Relaxed surfaces of Al2Be13Si13P28 (P1)

Miller indices refer to the conventional cell with roughly a = 7.3 Å, b = 6.3 Å, c = 21.3 Å, alpha = 84.1°, beta = 80.1°, gamma = 90.0°. A slab's termination, or an adsorbate's site, needn't be the most stable one. Unless it was free, the lattice is the bulk crystal's, which may come from another functional.

A (001) slab (2 Al, 13 Be, 28 P and 13 Si atoms), relaxed in r2SCAN with the first 24 atoms held:
56
Lattice="6.2898 0 0 -0.0003 7.2794 0 0 0 32.551" pbc="T T F"
Al 4.165 3.631 12.919
Be 1.027 5.466 12.948
Be 4.136 7.278 12.937
Si 1.036 1.815 12.96
P 3.067 5.556 13.606
P 6.202 7.232 13.589
P 3.126 1.711 13.693
P 0.065 3.683 13.694
Be 3.095 1.792 15.842
Be 6.276 3.644 15.84
Si 3.102 5.485 15.82
Si 6.253 7.274 15.837
P 5.181 1.867 16.532
P 2.054 3.598 16.534
P 5.228 5.415 16.618
P 2.073 0.04 16.655
Be 2.055 0.009 18.797
Si 5.222 1.829 18.77
Si 2.091 3.64 18.761
Be 5.211 5.452 18.778
P 1.004 5.495 19.479
P 4.137 7.237 19.469
P 1.054 1.794 19.571
P 4.202 3.682 19.581
Si 3.097 1.74 6.549
Si 6.283 3.583 7.254
Be 0.021 0.006 7.4
Be 3.078 5.401 7.438
P 5.159 1.75 7.645
P 5.2 5.487 7.638
P 2.13 3.545 7.674
P 2.099 7.252 7.686
Be 5.222 1.833 9.943
Si 2.064 0.004 9.975
Be 2.055 3.629 9.963
Si 5.203 5.455 9.99
P 4.134 3.587 10.54
P 4.193 0.061 10.713
P 0.991 1.865 10.655
P 1.047 5.407 10.72
Si 4.149 0.104 21.675
Be 1.05 1.838 21.738
Si 0.96 5.413 21.713
Be 4.242 3.66 21.846
P 6.268 0.019 22.406
P 3.132 1.921 22.428
P 0 3.548 22.54
P 3.047 5.626 22.624
Si 3.39 1.5 24.627
P 2.545 6.555 24.652
Al 0.099 6.874 24.748
Si 0.181 3.368 24.847
Be 3.497 4.796 25.491
P 5.404 1.542 25.624
P 2.245 3.078 25.72
P 5.527 5.06 25.889

A (001) slab (2 Al, 13 Be, 28 P and 13 Si atoms), relaxed in r2SCAN with the first 24 atoms held:
56
Lattice="6.2898 0 0 -0.0003 7.2794 0 0 0 32.4962" pbc="T T F"
Be 2.055 0.009 12.838
Si 5.222 1.829 12.811
Si 2.091 3.64 12.802
Be 5.211 5.452 12.819
P 1.004 5.495 13.52
P 4.137 7.237 13.51
P 1.054 1.794 13.612
P 4.202 3.682 13.622
Si 4.144 -0.001 15.741
Si 1.056 5.425 15.748
Be 1.048 1.856 15.764
Be 4.18 3.646 15.781
P 0.014 0.044 16.436
P 3.113 1.87 16.497
P 6.246 3.599 16.51
P 3.162 5.418 16.579
Si 3.135 1.86 18.746
Be 3.136 5.434 18.749
Si 0.023 3.649 18.758
Al 0.001 7.278 18.771
P 2.208 7.24 19.549
P 5.213 1.888 19.632
P 2.119 3.693 19.569
P 5.154 5.4 19.565
Si 1 1.743 6.504
Be 4.174 0.014 7.416
Al 4.192 3.57 7.393
Be 0.965 5.445 7.414
P 3.008 1.681 7.623
P 0.134 3.57 7.633
P 3.053 5.546 7.629
P 6.243 7.275 7.633
Be 3.101 1.801 9.836
Be 6.281 3.637 9.84
Si 6.255 0.004 9.887
Si 3.108 5.491 9.903
P 5.179 1.876 10.557
P 2.052 3.596 10.555
P 5.242 5.408 10.648
P 2.081 0.063 10.682
Si 2.024 0.02 21.82
Be 2.113 3.637 21.775
Si 5.238 5.335 21.818
Be 5.284 1.761 22.011
P 1.074 1.915 22.539
P 4.174 3.522 22.488
P 1.065 5.418 22.516
P 4.114 7.102 22.715
Si 4.457 3.979 24.705
Be 1.202 5.847 24.69
P 3.49 6.147 24.711
Si 1.233 2.109 24.888
Be 4.545 0.611 25.498
P 0.255 4.034 25.499
P 0.297 0.27 25.629
P 3.32 2.346 25.733

A (201) slab (6 Al, 39 Be, 84 P and 39 Si atoms), relaxed in r2SCAN with the first 56 atoms held:
168
Lattice="6.2898 0 0 1.976 41.539 0 0 0 23.1684" pbc="T T F"
P 4.137 5.283 10.611
Si 6.253 8.916 10.647
P 6.202 11.163 10.606
P 2.018 17.038 10.607
Be 6.261 17.792 10.648
P 4.09 23.053 10.613
P 6.187 28.988 10.611
Al 2.008 32.603 10.644
P 1.979 34.956 10.6
Be 6.203 35.555 10.649
P 4.184 40.784 10.614
Al 0.001 0.022 10.653
P 6.304 2.357 10.698
Si 4.144 3.052 10.653
Be 2.055 5.956 10.663
P 2.073 8.098 10.693
Be 4.136 11.816 10.651
P 4.188 14.04 10.699
Si 2.049 14.753 10.653
P 6.252 19.994 10.708
Si 4.157 20.805 10.663
Be 2.023 23.782 10.659
P 2.045 25.941 10.696
Si 6.224 26.761 10.653
Be 4.12 29.681 10.657
P 4.198 31.828 10.696
P 6.215 37.762 10.706
Si 4.092 38.502 10.662
P 1.054 5.182 12.447
Be 3.095 8.911 12.445
P 3.126 11.059 12.364
P 5.243 17.026 12.41
P 2.997 19.998 12.415
Be 7.269 20.814 12.449
P 7.295 22.985 12.432
Si 5.189 23.815 12.439
P 3.071 28.904 12.428
P 5.163 34.797 12.418
Si 3.135 0.048 12.514
P 3.113 2.296 12.524
Be 1.048 3.03 12.51
Si 5.222 5.983 12.482
P 5.181 8.22 12.52
Si 1.036 11.792 12.468
P 0.986 14.083 12.52
Be 5.213 14.807 12.477
Si 3.094 17.71 12.461
P 5.137 26.043 12.508
Be 3.054 26.744 12.466
Si 7.236 29.702 12.498
Be 5.16 32.574 12.479
Si 3.034 35.568 12.458
P 3.03 37.857 12.539
Be 7.238 38.488 12.492
P 7.189 40.701 12.542
P 7.2 31.916 12.569
P 4.214 23.239 6.75
P 4.309 5.185 6.825
P 2.178 17.1 6.842
P 6.262 28.929 6.789
P 2.124 34.879 6.842
P 4.222 40.811 6.806
P 6.336 2.283 6.919
P 2.171 8.188 6.913
P 6.431 11.032 6.861
P 4.211 14.292 6.871
P 6.432 20.041 6.88
P 2.025 26.091 6.929
P 4.126 31.948 6.909
P 6.231 37.834 6.937
Al 4.47 12.024 7.326
Si 0.394 0.147 7.386
Be 4.412 3.182 7.421
Si 2.468 6.078 7.442
Be 6.538 9.045 7.397
Be 2.305 15.05 7.435
Al 4.374 21.047 7.35
Si 2.306 23.985 7.443
Be 6.381 26.955 7.431
Si 4.425 29.823 7.422
Be 2.211 32.825 7.402
Be 4.332 38.774 7.418
Si 6.598 17.865 7.484
Si 6.543 35.675 7.472
Be 3.091 0.021 8.734
Be 0.956 11.784 8.731
Be 7.167 29.667 8.726
P 7.246 31.807 8.704
P 7.116 40.783 8.715
P 3.155 2.188 8.809
Si 1.057 3.024 8.773
Be 5.165 5.944 8.762
P 5.227 8.11 8.801
Si 3.108 8.919 8.83
P 1.017 14.018 8.776
Si 5.175 14.802 8.784
Be 3.035 17.733 8.801
Si 7.247 20.8 8.839
Be 5.115 23.772 8.791
P 5.166 25.934 8.823
Si 3.055 26.751 8.827
Si 5.168 32.577 8.81
Be 2.996 35.597 8.794
P 3.071 37.784 8.785
Si 7.221 38.508 8.805
P 0.963 5.254 8.851
P 3.025 11.145 8.902
P 5.118 17.086 8.905
P 3.048 19.938 8.889
P 7.191 23.053 8.874
P 2.966 28.987 8.869
P 5.058 34.846 8.869
P 6.278 20.023 14.238
P 6.21 2.267 14.27
P 4.2 5.147 14.318
Si 2.098 5.97 14.319
P 2.023 8.202 14.255
P 6.352 11.03 14.327
P 4.071 14.153 14.259
Be 2.011 14.807 14.336
P 2.073 16.992 14.328
Si 6.242 17.752 14.317
P 4.129 23.094 14.315
Si 1.978 23.801 14.322
P 1.925 26.04 14.26
P 6.198 28.875 14.333
Si 4.087 29.678 14.309
P 3.988 31.923 14.272
P 2.002 34.788 14.321
Si 6.174 35.565 14.298
P 6.1 37.829 14.269
Be 4.041 38.566 14.348
P 4.089 40.75 14.34
Si 0.007 0.019 14.374
Be 4.139 2.984 14.369
Be 6.246 8.878 14.362
Al 4.149 11.804 14.369
Al 4.038 20.738 14.432
Be 6.134 26.722 14.373
Be 1.905 32.595 14.381
Si 5.557 14.941 15.644
Be 3.376 0.223 15.714
Si 1.406 3.133 15.681
Be 5.45 6.168 15.695
Si 3.451 9.062 15.747
Be 1.291 12.012 15.73
Be 3.34 17.95 15.727
Si 1.335 20.945 15.729
Be 5.408 24.017 15.734
Si 3.404 26.877 15.689
Be 7.443 29.892 15.714
Si 5.479 32.739 15.686
Be 3.265 35.794 15.682
Si 7.587 38.679 15.67
P 1.087 5.257 16.194
P 5.279 17.119 16.207
P 7.316 23.085 16.223
P 3.086 28.999 16.204
P 5.179 34.894 16.183
P 7.259 40.825 16.216
P 3.256 2.248 16.291
P 5.335 8.172 16.284
P 1.129 14.101 16.262
P 5.262 26.018 16.322
P 3.158 37.836 16.277
P 3.127 11.116 16.391
P 7.323 31.9 16.354
P 3.127 19.971 16.455

A (015) slab (6 Al, 39 Be, 84 P and 39 Si atoms), relaxed in r2SCAN with the first 56 atoms held:
168
Lattice="7.2794 0 0 3.6385 35.9083 0 0 0 23.2205" pbc="T T F"
P 1.914 16.697 10.649
P 5.505 21.796 10.62
P 9.133 26.908 10.608
Si 3.638 30.762 10.598
P 5.509 32.041 10.619
P 5.401 1.373 10.664
Be 3.634 5.117 10.712
P 1.885 6.401 10.666
P 5.396 6.391 10.749
Be 7.275 10.275 10.741
P 5.506 11.566 10.688
Be 3.636 15.438 10.721
Al 7.269 15.404 10.723
Si 3.632 20.52 10.673
Be 7.282 20.503 10.69
P 9.053 21.808 10.717
Si 7.278 25.607 10.651
Be 3.648 25.656 10.659
P 5.432 26.92 10.712
Be 7.284 30.756 10.651
P 9.056 32.048 10.713
Al 3.637 35.895 10.674
Si 7.287 35.869 10.676
P 1.888 1.364 10.752
Si 7.287 5.162 10.755
Si 3.639 10.311 10.755
P 1.764 11.562 10.759
P 5.349 16.7 10.754
P 7.225 8.936 12.425
P 3.591 14.13 12.448
P 3.596 24.347 12.412
P 3.682 29.403 12.414
P 7.237 29.492 12.441
P 3.592 3.884 12.512
Si 1.803 7.721 12.536
Be 5.462 7.699 12.542
Si 1.843 17.949 12.475
Be 5.429 17.968 12.489
P 7.235 19.217 12.451
Si 5.467 23.057 12.469
Be 9.09 23.071 12.47
P 7.32 24.358 12.541
Be 5.494 28.17 12.464
Si 9.063 28.155 12.456
Si 5.498 33.324 12.465
Be 9.073 33.324 12.469
P 7.332 34.628 12.55
Be 1.837 2.604 12.585
Si 5.446 2.617 12.587
P 7.331 3.858 12.586
P 3.684 8.978 12.575
Be 1.824 12.849 12.57
Si 5.453 12.85 12.585
P 7.32 14.066 12.622
P 3.678 19.272 12.56
P 3.599 34.544 12.585
P 1.905 6.652 6.764
P 5.407 32.146 6.843
P 1.855 1.348 6.926
P 5.391 1.409 6.863
P 5.38 6.634 6.91
P 5.386 11.584 6.856
P 1.76 16.754 6.916
P 9.165 22.008 6.854
P 9.045 27.025 6.858
P 9.096 32.099 6.921
P 1.845 11.562 6.978
P 5.463 16.743 7.011
P 5.335 21.87 6.963
P 5.464 26.984 6.952
Be 3.692 0.319 7.446
Al 7.34 5.511 7.436
Al 7.271 20.838 7.409
Be 3.587 20.897 7.402
Be 3.676 31.069 7.422
Si 7.193 0.421 7.485
Si 3.57 5.496 7.458
Be 3.672 10.533 7.474
Si 7.181 10.621 7.467
Si 3.543 15.75 7.52
Be 7.3 15.676 7.494
Be 7.321 25.935 7.456
Si 3.531 25.988 7.494
Si 7.174 31.11 7.468
Si 1.866 2.543 8.798
Be 5.454 2.512 8.761
Be 5.483 12.763 8.815
P 7.212 14.041 8.794
Be 1.852 17.912 8.828
P 3.586 19.269 8.802
Be 5.454 23.021 8.779
Si 9.108 23.048 8.797
P 7.225 24.322 8.81
Be 9.118 28.135 8.779
Si 5.467 28.178 8.823
P 3.589 29.453 8.781
Be 5.52 33.247 8.765
Si 9.084 33.282 8.801
P 3.715 34.507 8.759
P 7.24 34.602 8.811
P 3.713 3.841 8.902
P 7.241 3.76 8.947
Be 1.841 7.681 8.88
Si 5.452 7.747 8.927
P 7.348 8.945 8.919
P 3.575 8.976 8.903
Si 1.8 12.831 8.852
P 3.704 14.048 8.922
Si 5.448 17.964 8.895
P 3.697 24.329 8.921
P 7.347 29.431 8.89
P 7.351 19.148 8.976
P 5.536 26.845 14.236
P 1.891 1.244 14.318
P 5.541 6.394 14.326
P 1.932 11.527 14.343
Si 3.632 15.403 14.339
P 5.531 16.629 14.279
P 1.761 16.668 14.34
Si 7.278 20.493 14.321
P 5.417 21.79 14.336
P 9.161 21.754 14.266
Si 3.643 25.597 14.294
P 9.057 26.887 14.312
P 9.063 32.09 14.291
Si 0.009 0.008 14.426
P 5.403 1.255 14.386
Be 7.299 5.108 14.431
Si 3.651 5.191 14.39
P 1.76 6.406 14.379
Be 3.659 10.237 14.446
Al 7.262 10.243 14.439
P 5.344 11.574 14.422
Be 7.304 15.322 14.407
Be 3.668 20.486 14.372
Be 7.313 25.565 14.357
Al 3.65 30.647 14.444
Si 7.289 30.691 14.362
P 5.513 32.095 14.368
Be 7.296 35.857 14.411
Si 1.72 2.956 15.736
Si 1.751 13.218 15.729
Be 1.853 18.272 15.71
Si 5.353 18.318 15.681
Be 5.508 23.396 15.698
Si 8.99 23.44 15.666
Be 9.133 28.435 15.731
Si 5.415 28.483 15.688
Si 8.979 33.779 15.74
Be 5.488 2.877 15.764
Be 1.833 7.991 15.813
Si 5.409 8.068 15.822
Be 5.45 13.193 15.769
Be 5.506 33.696 15.769
P 3.651 3.918 16.244
P 7.28 19.317 16.217
P 3.644 24.439 16.191
P 7.235 14.217 16.349
P 3.637 14.285 16.275
P 3.582 19.354 16.295
P 7.229 24.486 16.299
P 7.311 29.509 16.25
P 3.652 34.689 16.295
P 7.214 3.935 16.359
P 7.298 8.948 16.43
P 3.584 9.051 16.352
P 3.603 29.432 16.44
P 7.202 34.78 16.372

A (100) slab (4 Al, 26 Be, 56 P and 26 Si atoms), relaxed in r2SCAN with the first 45 atoms held:
112
Lattice="6.2898 0 0 -2.1568 21.0856 0 0 0 28.1597" pbc="T T F"
Si 5.222 5.578 11.245
P 2.018 16.79 11.306
Be -0.029 17.526 11.477
P 5.181 7.775 11.669
Be 3.095 8.468 11.714
P -0.037 19.684 11.916
P 3.126 10.598 12.005
Si 4.157 20.491 12.012
Si 1.036 11.302 12.234
P -0.044 1.629 12.351
Be 4.18 2.338 12.522
P 0.986 13.549 12.681
Be -1.077 14.27 12.763
P 4.202 4.459 12.931
Si 2.091 5.273 13.03
P -1.047 16.467 13.081
Si 3.094 17.132 13.248
P 2.054 7.475 13.373
Be -0.013 8.15 13.538
P 2.997 19.394 13.598
Be 0.979 20.192 13.772
P 0.065 10.257 13.947
Al 4.165 11.03 14.029
P 3.162 1.247 14.13
Si 1.056 2.064 14.281
P 4.136 13.355 14.392
Be 2.07 13.936 14.545
P 1.004 4.247 14.734
Be 5.211 4.944 14.813
P 2.082 16.1 14.981
P 5.228 7.078 15.149
Si -0.041 16.837 15.066
Si 3.102 7.852 15.355
P 0.051 19.093 15.413
Al 4.134 19.852 15.585
P 3.067 10.021 15.807
Be 1.027 10.685 15.832
P 0.014 1.059 16.032
Si 4.144 1.751 16.108
P 1.03 12.884 16.156
Si -1.099 13.637 16.328
P 4.137 3.956 16.452
Be 2.054 4.609 16.619
P -1.104 15.878 16.804
Be 3.105 16.508 16.866
P 3.113 2.524 6.962
P 1.071 5.739 7.337
P 3.921 13.645 7.466
Si 1.392 3.656 7.581
P 2.263 17.211 7.601
P 5.328 8.485 7.879
Be 2.329 15.085 7.867
Be 5.464 6.328 8.051
P 0.268 20.211 8.102
Si 3.344 9.378 8.289
Si 0.41 17.962 8.403
P 3.123 11.701 8.537
Al 0.386 0.067 8.69
P -0.015 2.345 8.776
Si 4.079 2.991 8.859
Be 1.167 12.035 9.094
P 0.916 14.1 9.061
Si -1.251 14.696 9.182
P 4.138 5.214 9.294
Be 2.076 5.947 9.332
P -1.19 16.975 9.568
Be 3.053 17.736 9.602
P 2.132 8.13 9.764
Si -0.044 8.773 9.906
P 3.087 19.929 10.085
Si 0.969 20.803 10.184
P -0.139 10.981 10.325
Be 4.108 11.702 10.5
P 3.126 1.938 10.652
Be 1.055 2.666 10.738
P 1.075 4.851 11.039
P 4.142 13.797 11.001
Si 2.025 14.551 11.004
P 2.05 6.702 16.959
Si -0.033 7.571 17.076
P 3.084 18.674 17.332
Si 1.014 19.555 17.396
P -0.123 9.762 17.484
Be 4.108 10.395 17.633
P 3.097 0.685 17.83
Be 1.008 1.36 18.041
P 4.161 12.55 18.046
Si 2.002 13.228 18.179
P 1.097 3.564 18.271
Si 5.227 4.276 18.453
P 1.992 15.502 18.51
Be 3.025 7.237 18.739
Be -0.079 16.237 18.685
P 5.263 6.527 18.825
P -0.137 18.443 18.985
P 2.976 9.388 19.178
Be 4.517 1.255 19.327
Si 4.075 19.375 19.284
Si 0.85 10.059 19.507
Be -0.842 13.28 19.573
P 0.077 0.408 19.773
Si 2.505 4.332 19.827
P 1.01 12.29 19.966
Si 3.522 16.088 20.009
P 4.352 3.214 20.212
Be 0.486 7.142 20.324
Be 1.347 18.31 20.345
P -0.896 15.2 20.48
Al 4.234 8.202 20.639
P 2.382 6.34 20.696
P 3.245 18.09 20.993
P 0.034 8.922 21.332

A (101) slab (4 Al, 26 Be, 56 P and 26 Si atoms), relaxed in r2SCAN with the first 45 atoms held:
112
Lattice="6.2898 0 0 -2.1571 21.0864 0 0 0 28.1654" pbc="T T F"
Al 4.134 19.851 11.223
P 0.051 19.078 11.319
Be 3.095 7.829 11.454
P 5.181 7.162 11.648
Si -0.041 16.839 11.761
P 2.082 16.117 11.932
Si 5.222 4.952 11.996
P 1.054 4.156 12.1
P 4.136 13.336 12.311
Be 2.07 13.934 12.257
Be 1.048 2.048 12.533
P 3.113 1.327 12.674
Al 4.165 11.025 12.761
P 0.066 10.271 12.945
Si 0.978 20.197 13.052
P 3.056 19.329 13.232
Be -0.013 8.15 13.278
P 2.054 7.459 13.352
Be 3.105 17.141 13.565
P -1.103 16.528 13.721
Si 2.091 5.272 13.778
P 4.202 4.473 13.962
Si -1.099 14.259 14.035
P 1.03 13.492 14.13
Be 4.18 2.339 14.299
P -0.043 1.614 14.378
Be 1.028 11.314 14.573
P 3.067 10.681 14.775
Si 4.157 20.494 14.816
P -0.037 19.703 15
Si 3.103 8.488 15.088
P 5.228 7.69 15.157
Be -0.029 17.524 15.321
P 2.018 16.774 15.411
Be 5.211 5.569 15.566
P 1.004 4.886 15.729
Si 2.049 14.532 15.851
Si 1.056 2.679 16.046
P 4.188 13.837 16.019
P 3.162 1.86 16.182
P -0.087 10.987 16.424
Be 4.136 11.638 16.356
Be 0.979 20.811 16.573
P 2.997 20.002 16.681
Si -0.037 8.781 16.853
P 0.148 0.308 7.11
P 3 9.546 7.277
P 0.269 12.394 7.318
P 0.143 18.455 7.58
Be 4.541 0.556 7.761
Be 1.094 10.441 7.785
P 5.211 6.579 7.918
Si -1.721 19.372 8.001
P 2.104 15.541 8.134
P 1.056 3.725 8.303
Si 3.27 7.664 8.252
Be 0.236 16.519 8.492
Si 2 13.291 8.596
Be 5.455 4.586 8.729
Si 0.975 1.627 8.823
P 4.403 12.474 8.783
P 3.05 0.643 9.12
Be 4.085 10.358 9.111
P -0.147 9.716 9.319
Be 0.94 19.527 9.358
P 3.002 18.72 9.452
Si -0.053 7.52 9.674
P 2.044 6.721 9.851
Si 3.078 16.446 9.901
P -1.045 15.787 10.024
Be 1.99 4.569 10.116
P 4.098 3.956 10.267
Be -1.042 13.601 10.454
P 1.06 12.955 10.649
Si 4.177 1.771 10.739
P 0.03 1.075 10.849
P 3.111 9.928 10.989
Si 1.029 10.71 10.994
P 2.075 7.986 17.045
Si 3.111 17.764 17.084
P -1.038 17.073 17.185
P 4.144 5.215 17.414
Be 2.061 5.857 17.361
Be -1.141 14.913 17.653
P 0.946 14.18 17.789
Si 4.153 3.031 17.887
P 0.018 2.305 18.033
P 3.088 11.138 18.2
Si 0.998 11.928 18.198
Al 6.187 0.002 18.546
P -0.015 20.365 18.463
Be 3.079 9.033 18.704
P 5.184 8.417 18.818
Si -0.051 18.163 18.918
P 2.064 17.394 19.053
Si 5.17 6.191 19.201
Be 1.36 3.367 19.318
P 1.02 5.429 19.303
Be 1.855 15.277 19.392
Al 4.444 12.314 19.598
Si 3.552 0.433 19.715
P 3.96 14.577 19.705
P 3.282 2.631 19.921
Be 0.294 9.471 20.042
P 0.215 11.604 20.258
Be 3.337 18.56 20.274
Si -0.496 15.626 20.365
Si 2.392 6.757 20.461
P 3.134 20.644 20.673
P 2.16 8.838 20.77
P -1.034 17.761 20.849
P 4.152 5.653 21.078

A (010) slab (4 Al, 26 Be, 56 P and 26 Si atoms), relaxed in r2SCAN with the first 40 atoms held:
112
Lattice="7.2794 0 0 -3.6422 20.8812 0 0 0 26.2389" pbc="T T F"
Si -0.003 15.138 11.008
Be 3.647 15.17 10.968
P -0.045 12.919 11.201
P 3.678 13.041 11.208
Si 1.859 0.276 11.432
Be 5.434 0.28 11.433
P -1.772 18.919 11.643
P 1.775 19.005 11.683
Be -0.005 6.389 11.895
Si 3.638 6.418 11.871
P 3.592 4.143 12.076
P 0.051 4.195 12.135
Be -1.851 12.338 12.308
Si 1.843 12.317 12.318
P 1.913 10.111 12.512
P 5.348 10.204 12.561
Si 3.636 18.273 12.746
Be 0.003 18.317 12.778
P 3.595 16.053 12.97
P 0.04 16.171 13.023
Be 1.837 3.578 13.228
Si 5.446 3.586 13.216
P 5.4 1.3 13.356
P 1.887 1.373 13.407
Be 3.635 9.556 13.644
Al -0.012 9.541 13.674
P -0.055 7.198 13.888
P 3.683 7.349 13.925
Si -1.814 15.47 14.121
Be 1.81 15.477 14.11
P -1.775 13.24 14.312
P 1.773 13.33 14.349
Al -0.001 0.628 14.569
Si 3.649 0.617 14.592
P 3.681 19.187 14.823
P -0.044 19.255 14.758
Si 1.803 6.698 15.001
Be 5.461 6.692 15.024
P 1.885 4.421 15.233
P 5.395 4.488 15.283
P 1.92 0.561 6.904
P 5.379 0.515 7.012
P 0.008 6.253 7.396
P 3.673 6.435 7.439
Be 1.24 2.408 7.473
Si 6.256 2.422 7.47
P 1.778 12.557 7.843
P -1.841 12.539 7.91
Al -0.015 8.327 8.072
Be 3.633 8.29 8.145
Al -3.54 20.653 8.116
Si -1.027 14.49 8.316
Be 1.229 14.477 8.332
Si -0.071 20.831 8.253
P 3.67 18.361 8.418
P -0.051 18.597 8.439
Si 1.877 5.959 8.683
Be 5.454 5.976 8.699
P 1.894 3.713 9.035
P 5.401 3.777 9.05
Be 0.053 12.158 9.093
Si 3.548 12.185 9.082
P 3.594 9.877 9.421
P 0.008 10.004 9.542
Be -1.808 18.032 9.576
Si 1.806 18.073 9.563
P -1.868 15.818 9.912
P 1.853 15.799 9.894
Be 3.655 3.104 10.14
Si 0.006 3.155 10.158
P 3.696 0.95 10.325
P -0.033 0.892 10.366
Be 1.821 9.199 10.556
Si 5.426 9.227 10.59
P 5.516 6.959 10.727
P 1.756 7.004 10.751
Si 3.644 12.672 15.393
Be -0.016 12.639 15.468
P 3.57 10.429 15.591
P -0.027 10.518 15.893
Be -1.784 18.62 15.938
Si 1.775 18.627 15.867
P 1.873 16.386 16.027
P -1.796 16.465 16.243
Be 3.58 3.794 16.363
Si 0.064 3.897 16.405
P 3.605 1.611 16.632
P 0.066 1.635 16.728
Be 1.865 10 16.823
Si 5.32 9.888 16.907
P 1.735 7.849 17.015
P 5.44 7.549 17.113
Be 3.588 15.951 17.23
Be 5.476 0.902 17.261
Si 0.136 15.831 17.34
P 3.715 13.806 17.42
P -0.004 13.529 17.549
Be 0.068 6.745 17.711
Si 3.464 6.672 17.704
P 1.757 19.763 17.886
P -1.791 19.542 17.979
Si 1.883 1.071 18.124
Si 1.975 12.664 18.145
Be -1.91 12.717 18.159
P 2.88 4.708 18.393
P 0.61 4.844 18.421
Si 3.552 18.648 18.566
Be 0.072 18.68 18.598
P 2.54 10.728 18.903
P 4.799 10.835 18.908
P 2.941 16.702 19.297
P 0.672 16.805 19.328
